Relaxed structures: Fm-3m KH(100) on Fm-3m MgSe(100)

1 cell of KH(100) on 1 of MgSe(100), with [01-1] along [011]; the film is strained by −3.1% and −3.1% in the plane and +0.6% along its normal. The learned potential PET-MAD placed the film on the substrate, for up to three pairs of terminations. DFT then relaxed up to 6 Å on each side of the interface, with the rest of the substrate held and the rest of the film rigid, and the same atoms of each slab alone.

The interface (7 H, 7 K, 7 Mg and 7 Se atoms), relaxed in r2SCAN+rVV10:
28
Lattice="3.8544 0 0 0 3.8544 0 0 0 50.4" pbc="T T F"
Se 1.933 1.92 7.102
Mg 0.005 3.851 7.315
Mg 1.928 1.928 9.839
Se 3.853 3.852 9.945
Mg 0 0 12.633
Se 1.927 1.927 12.633
Se 0 0 15.359
Mg 1.927 1.927 15.359
Mg 0 0 18.084
Se 1.927 1.927 18.084
Mg 1.925 1.925 20.806
Se 3.852 3.853 20.819
Se 1.928 1.925 23.506
Mg 0 3.853 23.559
H 3.854 3.849 26.178
K 1.925 1.921 26.491
K 0.012 3.829 29.222
H 1.939 1.901 29.277
K 1.937 1.904 32.058
H 0.01 3.832 32.058
H 1.937 1.904 34.887
K 0.01 3.832 34.887
K 1.937 1.904 37.715
H 0.01 3.832 37.715
H 1.939 1.913 40.526
K 0.014 3.837 40.526
H 0.002 3.834 43.314
K 1.936 1.906 43.371

The strained slab of Fm-3m KH(100) alone (7 H and 7 K atoms), relaxed in r2SCAN+rVV10:
14
Lattice="3.8544 0 0 0 3.8544 0 0 0 30.24" pbc="T T F"
K 1.935 1.905 6.634
H 0.003 3.831 6.692
H 1.931 1.905 9.476
K 0.007 3.832 9.474
K 1.935 1.904 12.294
H 0.008 3.831 12.294
H 1.935 1.904 15.122
K 0.008 3.831 15.122
K 1.935 1.904 17.951
H 0.008 3.831 17.951
H 1.938 1.913 20.761
K 0.013 3.837 20.761
H 0 3.833 23.549
K 1.934 1.906 23.606
